Relaxed crystal structures

MgNiO2 (P4/mmm), relaxed in r2SCANh:
{"group": "P4/mmm", "cell": {"a": 2.951, "c": 4.165}, "sites": [["Ni", "1a", 0, 0, 0], ["Mg", "1d", 0.5, 0.5, 0.5], ["O", "1c", 0.5, 0.5, 0], ["O", "1b", 0, 0, 0.5]]}

MgNiO2 (R-3m), relaxed in r2SCANh:
{"group": "R-3m", "cell": {"a": 2.965, "c": 14.348}, "sites": [["Mg", "3a", 0, 0, 0], ["Ni", "3b", 0, 0, 0.5], ["O", "6c", 0, 0, 0.2508]]}

MgNiO2 (P42/mmc), relaxed in r2SCAN+U:
{"group": "P4_2/mmc", "cell": {"a": 4.189, "c": 8.376}, "sites": [["Ni", "2e", 0, 0, 0.25], ["Ni", "2c", 0, 0.5, 0], ["Mg", "2f", 0.5, 0.5, 0.25], ["Mg", "2d", 0, 0.5, 0.5], ["O", "2a", 0, 0, 0], ["O", "2b", 0.5, 0.5, 0], ["O", "4i", 0, 0.5, 0.2506]]}
